Relaxed structures from a DFT study of the asymmetric 43.2° grain boundary (5 -8 4)/(-10 -2 1) (Σ35) in CsCl-type RuAl

They can include metastable forms and reference structures, such as a clean host or a free molecule. Learned potentials proposed many of the starting structures, and made any amorphous part.

A form of the boundary (102 Al and 102 Ru atoms), relaxed in r2SCAN:
204
Lattice="6.6703 0 0.0051 0 13.67 0.0037 2.8698 -6.303 30.2437" pbc="T T T"
Ru 3.335 0 0
Al 1.344 1.683 0.251
Ru 6.015 3.288 0.396
Al 4.014 4.901 0.495
Ru 2.01 6.5 0.599
Al 6.673 8.114 0.679
Ru 4.664 9.735 0.804
Al 2.66 11.346 0.889
Ru 0.679 13.026 1.076
Al 5.341 1.029 1.375
Ru 3.347 2.641 1.582
Al 1.338 4.255 1.715
Ru 6.009 5.856 1.805
Al 3.994 7.469 1.894
Ru 1.987 9.095 1.99
Al 6.662 10.719 2.052
Ru 4.663 12.37 2.19
Al 2.67 0.363 2.476
Ru 0.677 1.992 2.728
Al 5.354 3.625 2.917
Ru 3.349 5.201 3.009
Al 1.348 6.822 3.075
Ru 6.007 8.454 3.141
Al 3.955 10.072 3.267
Ru 1.985 11.694 3.337
Al 6.689 -0.324 3.451
Ru 4.648 1.394 3.923
Al 2.658 2.995 4.14
Ru 0.653 4.586 4.288
Al 5.312 6.205 4.252
Ru 3.322 7.861 4.38
Al 1.3 9.42 4.486
Ru 5.935 11.056 4.493
Al 3.964 12.652 4.509
Ru 2.079 0.675 5.033
Al 6.672 2.388 5.2
Al 2.66 5.63 5.381
Al 5.256 8.927 5.513
Ru 0.632 7.165 5.55
Al 1.225 11.935 5.601
Ru 4.608 3.999 5.653
Ru 5.961 -0.054 5.831
Ru 3.213 10.535 5.955
Ru 4.304 1.686 6.597
Ru 4.973 6.865 6.808
Al 2.683 8.158 6.772
Ru 2.101 3.256 6.858
Al 6.68 4.834 6.881
Al 5.43 11.389 6.893
Al 3.324 -0.682 6.993
Ru 7.077 9.566 7.145
Al 0.939 0.943 7.227
Ru 1.203 -1.448 7.977
Al 3.325 5.524 7.97
Al 7.342 7.189 8.222
Ru 5.384 -0.1 8.331
Al 4.905 8.752 8.532
Ru 2.809 1.142 8.64
Ru 6.605 2.62 8.655
Ru 4.207 3.379 8.662
Al 2.218 10.004 8.856
Ru 1.37 4.825 9.173
Ru 5.461 6.14 9.411
Al 6.134 11.152 9.39
Ru 2.846 7.557 9.5
Al 3.432 -1.217 9.6
Al 7.411 0.158 9.898
Ru 6.838 8.859 10.09
Al 4.792 1.399 10.237
Al 2.09 2.738 10.386
Ru 4.13 10.157 10.501
Al 6.081 4.023 10.67
Ru 1.485 -2.191 10.826
Al 3.43 5.294 10.773
Al 7.473 6.595 11.065
Ru 5.437 -0.888 11.153
Al 4.796 7.834 11.326
Ru 2.762 0.445 11.42
Ru 6.781 1.774 11.689
Al 2.112 9.158 11.708
Ru 4.096 3.071 11.936
Al 6.15 10.491 12.098
Ru 1.455 4.372 12.185
Al 3.453 -1.846 12.431
Ru 5.432 5.651 12.453
Al 7.45 -0.545 12.706
Ru 2.784 6.931 12.701
Al 4.782 0.768 13.002
Ru 6.775 8.212 13.016
Al 2.112 2.078 13.27
Ru 4.114 9.513 13.339
Al 6.116 3.383 13.537
Ru 1.458 -2.839 13.69
Al 3.447 4.68 13.809
Ru 5.462 -1.526 14.01
Al 7.445 5.962 14.067
Ru 2.782 -0.218 14.304
Al 4.772 7.252 14.353
Ru 6.789 1.084 14.576
Al 2.105 8.549 14.636
Ru 4.112 2.391 14.843
Al 6.103 9.865 14.96
Ru 1.446 3.688 15.122
Al 3.46 -2.49 15.284
Ru 5.451 4.984 15.401
Al 7.458 -1.173 15.607
Ru 2.774 6.291 15.667
Al 4.791 0.123 15.89
Ru 6.781 7.593 15.94
Al 2.118 1.413 16.176
Ru 4.101 8.901 16.233
Al 6.116 2.696 16.434
Ru 8.105 10.215 16.553
Al 3.447 3.992 16.706
Ru 5.449 -2.138 16.905
Al 7.451 5.297 16.973
Ru 2.788 -0.837 17.228
Al 4.781 6.607 17.241
Ru 6.779 0.444 17.542
Al 2.113 7.92 17.537
Ru 4.131 1.724 17.79
Al 6.11 9.221 17.812
Al 3.413 -3.116 18.145
Ru 8.108 3.003 18.058
Ru 5.467 4.305 18.308
Al 7.451 -1.783 18.535
Ru 2.782 5.601 18.554
Ru 6.801 6.931 18.823
Al 4.767 -0.459 18.917
Ru 4.126 8.263 19.09
Al 2.09 0.78 19.179
Ru 8.078 9.566 19.417
Al 6.133 2.081 19.47
Al 3.482 3.352 19.573
Ru 5.433 -2.782 19.742
Al 7.473 4.637 19.858
Al 4.771 5.976 20.006
Ru 2.725 -1.484 20.153
Al 2.152 7.217 20.346
Al 6.131 8.592 20.643
Ru 6.717 -0.182 20.744
Ru 4.102 1.235 20.833
Al 3.429 -3.777 20.854
Ru 8.193 2.55 21.071
Al 7.345 -2.629 21.387
Ru 5.356 3.996 21.581
Ru 2.959 4.755 21.588
Ru 6.754 6.234 21.603
Al 4.658 -1.377 21.711
Ru 4.179 7.476 21.913
Al 2.221 0.186 22.022
Al 6.238 1.851 22.273
Ru 8.36 8.823 22.267
Al 8.624 6.432 23.016
Ru 2.486 -2.191 23.098
Al 6.239 8.058 23.25
Al 4.133 -4.013 23.351
Ru 4.59 0.51 23.435
Al 2.883 2.541 23.362
Ru 7.462 4.119 23.385
Al 6.88 -0.783 23.471
Ru 5.259 5.689 23.646
Ru 6.35 -3.16 24.289
Ru 3.602 7.429 24.412
Al 8.338 -4.56 24.643
Ru 4.955 3.376 24.59
Al 4.308 -1.552 24.73
Ru 8.931 0.21 24.693
Al 6.903 1.745 24.862
Al 2.891 4.987 25.044
Ru 7.484 6.7 25.21
Al 5.599 -5.276 25.734
Ru 3.628 -3.68 25.751
Al 8.263 -2.045 25.758
Ru 6.241 -0.486 25.864
Al 4.251 1.17 25.992
Ru 8.91 2.79 25.956
Al 6.906 4.381 26.103
Ru 4.915 5.981 26.32
Al 2.874 7.699 26.792
Ru 7.578 -4.319 26.906
Al 5.608 -2.696 26.976
Ru 3.556 -1.079 27.102
Al 8.215 0.553 27.168
Ru 6.214 2.174 27.234
Al 4.209 3.75 27.326
Ru 8.886 5.383 27.515
Al 6.894 7.012 27.767
Ru 4.9 -4.995 28.053
Al 2.901 -3.344 28.191
Ru 7.576 -1.719 28.253
Al 5.569 -0.094 28.349
Ru 3.555 1.519 28.438
Al 8.225 3.12 28.528
Ru 6.216 4.734 28.661
Al 4.222 6.346 28.868
Ru 8.884 -5.651 29.168
Al 6.903 -3.971 29.355
Ru 4.899 -2.36 29.44
Al 2.89 -0.739 29.564
Ru 7.553 0.876 29.644
Al 5.549 2.474 29.749
Ru 3.548 4.087 29.847
Al 8.219 5.692 29.992

A form of the boundary (102 Al and 102 Ru atoms), relaxed in r2SCAN:
204
Lattice="6.6703 0 -0.0028 0 13.67 0.004 2.7495 -6.2212 30.2405" pbc="T T T"
Ru 3.335 0 0
Al 1.349 1.693 0.253
Ru 6.012 3.279 0.406
Al 4.018 4.899 0.485
Ru 2.007 6.5 0.594
Al 6.674 8.12 0.685
Ru 4.663 9.736 0.798
Al 2.658 11.347 0.888
Ru 0.687 13.037 1.048
Al 5.327 1.041 1.425
Ru 3.344 2.642 1.586
Al 1.338 4.254 1.712
Ru 6.012 5.857 1.792
Al 4 7.471 1.886
Ru 1.99 9.1 1.992
Al 6.657 10.723 2.043
Ru 4.657 12.368 2.187
Al 2.67 0.369 2.504
Ru 0.69 1.994 2.73
Al 5.35 3.607 2.933
Ru 3.355 5.198 2.986
Al 1.359 6.828 3.059
Ru 6.016 8.455 3.147
Al 3.959 10.077 3.255
Ru 1.97 11.686 3.342
Al 6.713 -0.336 3.425
Ru 4.664 1.349 3.98
Al 2.669 2.974 4.148
Al 5.329 6.202 4.225
Ru 0.672 4.605 4.257
Ru 3.344 7.87 4.362
Al 1.299 9.418 4.486
Ru 5.925 11.073 4.487
Al 3.921 12.621 4.502
Ru 1.991 0.636 5.106
Al 6.691 2.426 5.175
Al 2.691 5.622 5.362
Al 5.256 8.955 5.5
Ru 4.634 4.062 5.613
Ru 0.696 7.157 5.552
Al 1.192 11.91 5.619
Ru 5.909 -0.047 5.815
Ru 3.198 10.525 5.955
Al 4.241 1.846 6.609
Al 6.707 4.853 6.833
Ru 5.078 6.894 6.765
Al 2.703 8.17 6.772
Ru 2.103 3.349 6.893
Al 5.396 11.385 6.884
Al 3.308 -0.678 6.984
Ru 7.064 9.591 7.128
Al 0.824 1.024 7.279
Ru 3.168 5.675 7.813
Ru 1.21 -1.398 7.974
Al 7.315 7.244 8.233
Ru 5.344 -0.101 8.287
Al 4.837 8.769 8.514
Ru 2.781 1.173 8.589
Ru 6.423 2.734 8.655
Ru 4.054 3.56 8.757
Al 2.158 10.018 8.869
Ru 1.296 4.868 9.181
Ru 5.339 6.182 9.354
Al 6.083 11.198 9.37
Al 3.378 -1.185 9.601
Ru 2.754 7.572 9.635
Al 7.364 0.198 9.888
Ru 6.766 8.892 10.091
Al 4.71 1.417 10.216
Al 1.996 2.746 10.38
Ru 4.062 10.176 10.495
Al 5.986 4.079 10.712
Ru 1.411 -2.154 10.823
Al 3.369 5.322 10.787
Ru 5.377 -0.854 11.142
Al 7.375 6.645 11.111
Al 4.731 7.87 11.338
Ru 2.691 0.482 11.415
Ru 6.697 1.812 11.673
Al 2.028 9.215 11.745
Ru 4.005 3.102 11.928
Al 6.075 10.529 12.092
Ru 1.374 4.418 12.173
Al 3.382 -1.813 12.419
Ru 5.353 5.698 12.471
Al 7.377 -0.504 12.7
Ru 2.711 6.969 12.709
Al 4.704 0.805 12.992
Ru 6.688 8.26 13.036
Al 2.029 2.119 13.265
Ru 4.042 9.553 13.348
Al 6.033 3.422 13.535
Ru 1.379 -2.796 13.692
Al 3.369 4.716 13.816
Ru 5.385 -1.487 13.998
Al 7.372 6.006 14.076
Ru 2.707 -0.18 14.29
Al 4.687 7.295 14.372
Ru 6.712 1.128 14.564
Al 2.03 8.585 14.641
Ru 4.033 2.43 14.839
Al 6.025 9.911 14.969
Ru 8.039 3.729 15.119
Al 3.382 -2.453 15.274
Ru 5.374 5.028 15.405
Al 7.378 -1.127 15.602
Ru 2.695 6.33 15.68
Al 4.72 0.163 15.872
Ru 6.7 7.638 15.953
Al 2.035 1.451 16.167
Ru 4.022 8.945 16.246
Al 6.038 2.742 16.428
Ru 8.028 10.254 16.552
Al 3.374 4.035 16.709
Ru 5.365 -2.095 16.895
Al 7.378 5.339 16.978
Ru 2.719 -0.802 17.208
Al 4.703 6.653 17.252
Ru 6.696 0.489 17.534
Al 2.03 7.962 17.543
Ru 4.054 1.76 17.772
Al 6.025 9.271 17.825
Ru 8.033 3.04 18.071
Al 3.332 -3.071 18.152
Ru 5.402 4.356 18.316
Al 7.379 -1.757 18.498
Ru 2.71 5.646 18.57
Ru 6.716 6.976 18.828
Al 4.677 -0.412 18.905
Al 2.032 0.812 19.133
Ru 4.031 8.312 19.101
Ru 7.996 9.612 19.421
Al 6.038 2.135 19.457
Al 3.421 3.379 19.532
Ru 5.345 -2.718 19.748
Al 7.411 4.712 19.864
Al 4.697 6.041 20.027
Ru 2.641 -1.435 20.153
Al 2.043 7.259 20.355
Ru 6.653 -0.114 20.609
Al 6.029 8.643 20.642
Al 3.324 -3.74 20.874
Ru 4.068 1.276 20.89
Ru 8.111 2.59 21.063
Al 7.25 -2.56 21.374
Ru 5.353 3.897 21.486
Ru 2.984 4.723 21.588
Al 4.57 -1.311 21.73
Ru 6.626 6.285 21.655
Al 2.092 0.214 22.01
Ru 4.063 7.559 21.957
Ru 8.197 8.856 22.269
Ru 6.239 1.783 22.43
Al 8.583 6.434 22.964
Ru 2.343 -2.133 23.115
Al 6.1 8.135 23.259
Al 4.011 -3.927 23.36
Al 2.7 2.605 23.41
Ru 7.304 4.109 23.35
Al 6.704 -0.712 23.471
Ru 4.33 0.563 23.478
Al 5.166 5.612 23.634
Ru 6.209 -3.067 24.288
Ru 3.499 7.504 24.429
Al 8.215 -4.453 24.625
Ru 4.773 3.396 24.63
Al 4.151 -1.497 24.743
Ru 8.712 0.301 24.692
Al 6.716 1.836 24.881
Al 2.717 5.032 25.069
Ru 7.416 6.821 25.137
Al 5.486 -5.163 25.742
Ru 3.482 -3.615 25.756
Al 8.108 -1.961 25.757
Ru 6.063 -0.412 25.882
Al 4.078 1.256 26.018
Ru 8.735 2.853 25.986
Al 6.738 4.484 26.096
Ru 4.743 6.109 26.263
Al 2.694 7.794 26.819
Ru 7.437 -4.228 26.902
Al 5.448 -2.619 26.988
Ru 3.391 -0.997 27.096
Al 8.048 0.63 27.184
Ru 6.052 2.26 27.258
Al 4.057 3.851 27.311
Ru 8.717 5.464 27.514
Al 6.738 7.089 27.74
Ru 4.75 -4.91 28.057
Al 2.75 -3.265 28.201
Ru 7.417 -1.643 28.252
Al 5.407 -0.013 28.357
Ru 3.395 1.601 28.451
Al 8.069 3.204 28.531
Ru 6.063 4.816 28.658
Al 4.08 6.417 28.819
Ru 8.721 -5.579 29.195
Al 6.749 -3.889 29.355
Ru 4.744 -2.278 29.446
Al 2.733 -0.662 29.558
Ru 7.4 0.958 29.649
Al 5.389 2.559 29.758
Ru 3.395 4.179 29.838
Al 8.058 5.765 29.99

A form of the boundary (102 Al and 102 Ru atoms), relaxed in r2SCAN:
204
Lattice="6.6703 0 0.0028 0 13.67 0.0157 2.9667 -6.3338 30.2331" pbc="T T T"
Ru 3.335 0 0
Al 1.349 1.696 0.263
Ru 6.01 3.284 0.409
Al 4.012 4.902 0.493
Ru 2.001 6.499 0.597
Al 6.67 8.121 0.695
Ru 4.666 9.739 0.788
Al 2.66 11.344 0.878
Ru 0.688 13.035 1.046
Al 5.327 1.048 1.429
Ru 3.345 2.649 1.601
Al 1.335 4.256 1.733
Ru 6.015 5.851 1.78
Al 4.005 7.467 1.864
Ru 1.994 9.094 1.99
Al 6.657 10.722 2.042
Ru 4.66 12.366 2.181
Al 2.673 0.371 2.491
Ru 0.687 2.003 2.742
Al 5.35 3.62 2.951
Ru 3.343 5.216 3
Al 1.338 6.836 3.054
Ru 5.995 8.459 3.154
Al 3.958 10.07 3.243
Ru 1.976 11.686 3.34
Al 6.714 -0.34 3.417
Ru 4.673 1.354 3.992
Al 2.674 2.996 4.165
Al 5.327 6.202 4.179
Ru 0.672 4.633 4.297
Ru 3.328 7.861 4.367
Al 1.285 9.446 4.459
Ru 5.917 11.077 4.498
Al 3.926 12.614 4.495
Ru 2.009 0.628 5.051
Al 6.701 2.446 5.205
Al 2.673 5.631 5.406
Al 5.238 8.96 5.517
Ru 4.644 4.118 5.634
Ru 0.718 7.235 5.562
Al 1.205 11.914 5.613
Ru 5.924 -0.042 5.808
Ru 3.17 10.443 5.971
Al 4.21 1.87 6.563
Ru 5.117 6.842 6.686
Ru 2.06 3.324 6.858
Ru 2.755 8.053 6.905
Al 5.375 11.377 6.888
Al 3.335 -0.668 6.965
Al 6.68 4.781 6.993
Ru 7.063 9.611 7.108
Al 0.931 0.971 7.238
Ru 1.28 -1.446 7.972
Al 3.403 5.563 7.958
Al 7.434 7.247 8.233
Ru 5.415 -0.117 8.261
Al 4.918 8.692 8.507
Ru 2.856 1.146 8.605
Ru 6.667 2.628 8.737
Ru 4.299 3.421 8.766
Al 2.254 9.943 8.806
Ru 1.441 4.862 9.207
Al 6.153 11.157 9.348
Ru 5.52 6.168 9.364
Al 3.474 -1.222 9.577
Ru 2.874 7.553 9.643
Al 7.455 0.168 9.877
Ru 6.856 8.872 10.084
Al 4.821 1.37 10.23
Al 2.15 2.739 10.389
Ru 4.156 10.149 10.489
Al 6.138 4.053 10.704
Ru 1.515 -2.202 10.795
Al 3.51 5.278 10.775
Ru 5.482 -0.896 11.133
Al 7.51 6.615 11.097
Al 4.848 7.837 11.343
Ru 2.797 0.437 11.414
Ru 6.83 1.771 11.678
Al 2.143 9.158 11.719
Ru 4.147 3.062 11.938
Al 6.184 10.489 12.083
Ru 1.508 4.38 12.194
Al 3.487 -1.853 12.407
Ru 5.478 5.659 12.468
Al 7.489 -0.558 12.691
Ru 2.837 6.925 12.717
Al 4.825 0.758 12.986
Ru 6.815 8.219 13.033
Al 2.158 2.079 13.263
Ru 4.157 9.513 13.34
Al 6.161 3.384 13.535
Ru 1.498 -2.845 13.682
Al 3.496 4.673 13.815
Ru 5.499 -1.532 13.994
Al 7.494 5.967 14.079
Ru 2.824 -0.223 14.286
Al 4.812 7.258 14.369
Ru 6.831 1.085 14.556
Al 2.154 8.547 14.646
Ru 4.157 2.383 14.837
Al 6.15 9.868 14.965
Ru 1.49 3.685 15.12
Al 3.499 -2.497 15.274
Ru 5.492 4.987 15.402
Al 7.496 -1.176 15.593
Ru 2.819 6.286 15.683
Al 4.837 0.113 15.87
Ru 6.826 7.594 15.953
Al 2.156 1.404 16.16
Ru 4.151 8.903 16.245
Al 6.154 2.698 16.424
Ru 8.152 -3.454 16.542
Al 3.488 3.987 16.704
Ru 5.493 -2.142 16.899
Al 7.491 5.292 16.976
Ru 2.835 -0.848 17.206
Al 4.825 6.613 17.253
Ru 6.813 0.446 17.523
Al 2.161 7.929 17.548
Ru 4.171 1.712 17.771
Al 6.162 9.224 17.832
Ru 8.141 2.991 18.045
Al 3.466 -3.118 18.156
Ru 5.503 4.308 18.301
Al 7.507 -1.787 18.52
Ru 2.82 5.6 18.561
Ru 6.852 6.934 18.826
Al 4.802 -0.466 18.896
Al 2.14 0.755 19.142
Ru 4.168 8.267 19.107
Ru 8.135 9.573 19.444
Al 6.139 2.093 19.464
Al 3.511 3.318 19.535
Ru 5.494 -2.778 19.75
Al 7.5 4.632 19.85
Al 4.829 6 20.009
Ru 2.793 -1.501 20.155
Al 2.195 7.203 20.362
Ru 6.776 -0.183 20.596
Al 6.176 8.593 20.662
Al 3.496 -3.786 20.891
Ru 4.129 1.203 20.875
Ru 8.208 2.509 21.032
Al 7.396 -2.572 21.433
Ru 5.35 3.95 21.473
Ru 2.983 4.743 21.502
Ru 6.794 6.225 21.634
Al 4.732 -1.321 21.732
Al 2.216 0.124 22.006
Ru 4.235 7.488 21.978
Al 6.246 1.808 22.281
Ru 8.369 8.817 22.267
Al 8.718 6.4 23.001
Ru 2.587 -2.241 23.131
Al 2.97 2.59 23.247
Ru 6.894 -0.682 23.334
Al 6.315 8.039 23.274
Al 4.275 -4.006 23.351
Ru 7.59 4.047 23.382
Ru 4.533 0.529 23.553
Al 5.439 5.501 23.676
Ru 6.48 -3.072 24.268
Ru 3.726 7.413 24.431
Al 8.445 -4.543 24.626
Ru 5.006 3.253 24.605
Al 4.412 -1.589 24.722
Ru 8.932 0.136 24.677
Al 6.976 1.74 24.833
Al 2.948 4.925 25.034
Ru 7.64 6.743 25.188
Al 5.723 -5.243 25.744
Ru 3.732 -3.706 25.741
Al 8.364 -2.075 25.78
Ru 6.322 -0.49 25.872
Ru 8.977 2.738 25.942
Al 4.323 1.169 26.06
Al 6.976 4.375 26.074
Ru 4.977 6.017 26.247
Al 2.936 7.711 26.822
Ru 7.673 -4.315 26.9
Al 5.692 -2.7 26.996
Ru 3.655 -1.088 27.085
Al 8.311 0.535 27.185
Ru 6.307 2.155 27.239
Al 4.3 3.75 27.288
Ru 8.962 5.368 27.497
Al 6.977 6.999 27.748
Ru 4.989 -4.995 28.058
Al 2.993 -3.351 28.197
Ru 7.656 -1.723 28.249
Al 5.645 -0.096 28.375
Ru 3.634 1.52 28.459
Al 8.314 3.115 28.506
Ru 6.305 4.722 28.638
Al 4.322 6.323 28.81
Ru 8.962 -5.664 29.194
Al 6.99 -3.973 29.361
Ru 4.984 -2.368 29.451
Al 2.979 -0.75 29.544
Ru 7.648 0.872 29.642
Al 5.638 2.469 29.746
Ru 3.64 4.087 29.83
Al 8.301 5.675 29.976

A form of the boundary (102 Al and 102 Ru atoms), relaxed in r2SCAN:
204
Lattice="6.6703 0 0.0016 0 13.67 0.0087 2.6414 -6.4367 30.2398" pbc="T T T"
Ru 3.335 0 0
Al 1.342 1.686 0.265
Ru 6.012 3.275 0.419
Al 4.015 4.894 0.49
Ru 2.006 6.5 0.586
Al 6.676 8.123 0.667
Ru 4.661 9.745 0.799
Al 2.652 11.354 0.886
Ru 0.692 13.04 1.071
Al 5.347 1.033 1.42
Ru 3.354 2.629 1.594
Al 1.35 4.24 1.687
Ru 6.008 5.854 1.797
Al 3.982 7.47 1.883
Ru 1.983 9.111 1.967
Al 6.662 10.737 2.031
Ru 4.647 12.377 2.186
Al 2.672 0.381 2.543
Ru 0.702 1.975 2.77
Al 5.353 3.595 2.953
Ru 3.366 5.192 2.978
Al 1.356 6.835 3.041
Ru 5.994 8.46 3.105
Al 3.942 10.075 3.254
Ru 1.978 11.712 3.355
Al 6.692 -0.347 3.461
Ru 4.682 1.316 3.978
Al 2.708 2.955 4.173
Ru 0.715 4.594 4.178
Al 5.335 6.215 4.249
Ru 3.314 7.861 4.352
Al 1.302 9.446 4.424
Ru 5.918 11.043 4.471
Al 3.955 12.636 4.527
Al 6.696 2.445 5.24
Ru 1.988 0.681 5.361
Al 2.703 5.627 5.356
Ru 4.698 4.058 5.545
Ru 0.657 7.254 5.493
Al 5.247 8.895 5.484
Al 1.197 11.865 5.625
Ru 6.025 -0.047 5.877
Ru 3.207 10.491 5.931
Al 4.223 1.796 6.545
Al 6.855 5.098 6.551
Ru 2.1 3.361 6.846
Ru 4.912 6.864 6.817
Al 2.663 8.138 6.771
Al 5.409 11.369 6.843
Al 3.315 -0.802 6.985
Ru 7.05 9.562 7.12
Ru 7.057 1.362 7.632
Ru 1.14 -1.375 7.962
Ru 6.017 3.356 8.044
Al 3.259 5.479 7.954
Al 7.256 7.21 8.208
Ru 5.272 -0.277 8.37
Ru 2.676 1.083 8.439
Al 4.82 8.732 8.526
Al 2.124 9.994 8.851
Ru 3.889 3.382 8.999
Ru 1.22 4.811 9.166
Ru 5.382 6.097 9.413
Al 6.068 11.103 9.353
Ru 2.757 7.521 9.497
Al 3.266 -1.237 9.641
Al 7.326 0.05 9.96
Ru 6.741 8.821 10.088
Al 4.65 1.302 10.209
Al 1.851 2.608 10.369
Ru 4.032 10.125 10.481
Al 5.967 3.942 10.67
Ru 1.359 -2.26 10.836
Al 3.32 5.268 10.798
Ru 5.314 -0.941 11.146
Al 7.372 6.555 11.072
Al 4.687 7.799 11.328
Ru 2.627 0.403 11.426
Ru 6.629 1.679 11.74
Al 2.022 9.097 11.701
Ru 3.961 3.001 11.887
Al 6.021 10.433 12.099
Ru 1.321 4.301 12.157
Al 3.331 -1.898 12.43
Ru 5.324 5.602 12.447
Al 7.329 -0.629 12.728
Ru 2.676 6.873 12.71
Al 4.627 0.7 13.009
Ru 6.667 8.155 13.015
Al 1.996 2.029 13.28
Ru 3.995 9.457 13.341
Al 5.979 3.339 13.537
Ru 1.34 -2.912 13.684
Al 3.324 4.603 13.785
Ru 5.329 -1.588 14.012
Al 7.334 5.895 14.059
Ru 2.652 -0.273 14.306
Al 4.661 7.196 14.35
Ru 6.654 1.029 14.59
Al 1.99 8.488 14.645
Ru 3.996 2.33 14.851
Al 5.989 9.803 14.958
Ru 1.324 3.626 15.122
Al 3.33 -2.551 15.285
Ru 5.323 4.923 15.392
Al 7.329 -1.235 15.598
Ru 2.664 6.223 15.653
Al 4.657 0.056 15.894
Ru 6.667 7.526 15.937
Al 1.985 1.358 16.184
Ru 3.99 8.84 16.231
Al 5.995 2.649 16.458
Ru 7.979 -3.505 16.551
Al 3.34 3.913 16.707
Ru 5.324 -2.204 16.902
Al 7.323 5.224 16.963
Ru 2.652 -0.902 17.228
Al 4.692 6.553 17.234
Ru 6.643 0.379 17.533
Al 1.989 7.882 17.515
Ru 3.995 1.651 17.796
Al 5.988 9.15 17.813
Al 3.298 -3.181 18.144
Ru 7.998 2.951 18.086
Ru 5.358 4.252 18.357
Al 7.297 -1.844 18.542
Ru 2.69 5.574 18.503
Ru 6.692 6.849 18.817
Al 4.632 -0.546 18.915
Ru 4.005 8.193 19.097
Al 1.947 0.697 19.171
Al 5.999 1.984 19.446
Ru 7.959 9.512 19.407
Al 3.351 3.311 19.573
Ru 5.287 -2.872 19.763
Al 7.468 4.645 19.875
Al 4.669 5.95 20.034
Ru 2.578 -1.569 20.155
Al 1.993 7.203 20.284
Al 6.053 8.49 20.602
Ru 6.562 -0.269 20.746
Ru 3.937 1.155 20.83
Al 3.25 -3.85 20.891
Ru 8.099 2.442 21.078
Ru 5.43 3.871 21.244
Al 7.195 -2.742 21.392
Al 4.499 -1.48 21.717
Ru 6.642 6.169 21.804
Ru 4.047 7.529 21.874
Al 2.063 0.042 22.035
Ru 3.302 3.897 22.199
Al 6.06 1.774 22.29
Ru 8.179 8.628 22.281
Ru 2.262 5.89 22.611
Ru 2.269 -2.31 23.124
Al 6.004 8.054 23.258
Al 3.91 -4.116 23.4
Ru 4.407 0.389 23.426
Ru 7.219 3.892 23.398
Al 6.656 -0.885 23.472
Al 2.464 2.155 23.692
Al 5.096 5.457 23.699
Ru 6.112 -3.239 24.312
Ru 3.294 7.299 24.366
Al 8.122 -4.612 24.619
Ru 4.621 3.195 24.698
Al 4.072 -1.643 24.759
Ru 8.661 -0.001 24.75
Al 6.616 1.626 24.888
Ru 7.33 6.571 24.882
Al 2.622 4.808 25.003
Al 5.364 -5.384 25.716
Ru 3.4 -3.791 25.772
Al 8.017 -2.194 25.82
Ru 6.005 -0.609 25.891
Al 3.984 1.037 25.994
Ru 8.604 2.659 26.065
Al 6.611 4.297 26.07
Ru 4.637 5.936 26.265
Al 2.627 7.6 26.782
Ru 7.341 -4.459 26.889
Al 5.377 -2.822 26.989
Ru 3.325 -1.207 27.138
Al 7.963 0.417 27.203
Ru 5.953 2.06 27.265
Al 3.966 3.657 27.29
Ru 8.617 5.277 27.474
Al 6.647 6.871 27.7
Ru 4.672 -5.125 28.057
Al 2.657 -3.484 28.213
Ru 7.336 -1.858 28.277
Al 5.337 -0.218 28.36
Ru 3.311 1.398 28.446
Al 7.969 3.012 28.556
Ru 5.965 4.624 28.65
Al 3.972 6.219 28.823
Ru 8.627 -5.787 29.172
Al 6.667 -4.101 29.358
Ru 4.658 -2.493 29.445
Al 2.643 -0.87 29.576
Ru 7.313 0.753 29.657
Al 5.304 2.359 29.753
Ru 3.307 3.977 29.824
Al 7.976 5.567 29.978
